Relaxed surfaces of C9Si9F (P-3m1)

Miller indices refer to the conventional cell with roughly a = 3.1 Å, c = 48.6 Å. A slab's termination, or an adsorbate's site, needn't be the most stable one. Unless it was free, the lattice is the bulk crystal's, which may come from another functional.

A (0001) slab (18 C, 2 F and 18 Si atoms), relaxed in r2SCAN+rVV10:
38
Lattice="3.0731 0 0 -1.5365 2.6614 0 0 0 60.0879" pbc="T T F"
F 1.537 0.887 6.866
Si 1.537 0.887 8.447
C 0 1.774 9.049
Si 0 1.774 10.94
C 1.537 0.887 11.575
Si 1.537 0.887 13.463
C 0 1.774 14.096
Si 0 1.774 15.984
C 1.537 0.887 16.617
Si 1.537 0.887 18.506
C 0 1.774 19.139
Si 0 1.774 21.027
C 1.537 0.887 21.661
Si 1.537 0.887 23.549
C 0 1.774 24.182
Si 0 1.774 26.071
C 1.537 0.887 26.704
Si 1.537 0.887 28.586
C 0 0 29.231
C 0 0 30.857
Si 0 1.774 31.502
C 0 1.774 33.384
Si 1.537 0.887 34.017
C 1.537 0.887 35.906
Si 0 1.774 36.539
C 0 1.774 38.427
Si 1.537 0.887 39.06
C 1.537 0.887 40.949
Si 0 1.774 41.582
C 0 1.774 43.471
Si 1.537 0.887 44.104
C 1.537 0.887 45.992
Si 0 1.774 46.625
C 0 1.774 48.513
Si 1.537 0.887 49.148
C 1.537 0.887 51.039
Si 0 1.774 51.641
F 0 1.774 53.222

A (0001) slab (36 C, 4 F and 36 Si atoms), relaxed in r2SCAN+rVV10 with the first 40 atoms held:
76
Lattice="3.0731 0 0 -1.5365 2.6614 0 0 0 108.7318" pbc="T T F"
C 0 0 29.231
C 0 0 30.857
Si 0 1.774 31.503
C 0 1.774 33.385
Si 1.537 0.887 34.018
C 1.537 0.887 35.907
Si 0 1.774 36.541
C 0 1.774 38.429
Si 1.537 0.887 39.063
C 1.537 0.887 40.952
Si 0 1.774 41.586
C 0 1.774 43.474
Si 1.537 0.887 44.109
C 1.537 0.887 45.997
Si 0 1.774 46.631
C 0 1.774 48.519
Si 1.537 0.887 49.154
C 1.537 0.887 51.045
Si 0 1.774 51.647
F 0 1.774 53.228
F 1.537 0.887 55.504
Si 1.537 0.887 57.084
C 0 1.774 57.686
Si 0 1.774 59.577
C 1.537 0.887 60.213
Si 1.537 0.887 62.101
C 0 1.774 62.735
Si 0 1.774 64.623
C 1.537 0.887 65.257
Si 1.537 0.887 67.146
C 0 1.774 67.78
Si 0 1.774 69.668
C 1.537 0.887 70.302
Si 1.537 0.887 72.191
C 0 1.774 72.825
Si 0 1.774 74.714
C 1.537 0.887 75.347
Si 1.537 0.887 77.229
C 0 0 77.875
C 0 0 79.5
F 1.537 0.887 6.866
Si 1.537 0.887 8.447
C 0 1.774 9.049
Si 0 1.774 10.94
C 1.537 0.887 11.575
Si 1.537 0.887 13.463
C 0 1.774 14.096
Si 0 1.774 15.984
C 1.537 0.887 16.617
Si 1.537 0.887 18.506
C 0 1.774 19.139
Si 0 1.774 21.027
C 1.537 0.887 21.661
Si 1.537 0.887 23.549
C 0 1.774 24.182
Si 0 1.774 26.071
C 1.537 0.887 26.704
Si 1.537 0.887 28.586
Si 0 1.774 80.146
C 0 1.774 82.028
Si 1.537 0.887 82.66
C 1.537 0.887 84.55
Si 0 1.774 85.182
C 0 1.774 87.071
Si 1.537 0.887 87.704
C 1.537 0.887 89.593
Si 0 1.774 90.226
C 0 1.774 92.114
Si 1.537 0.887 92.748
C 1.537 0.887 94.636
Si 0 1.774 95.269
C 0 1.774 97.157
Si 1.537 0.887 97.792
C 1.537 0.887 99.682
Si 0 1.774 100.285
F 0 1.774 101.866
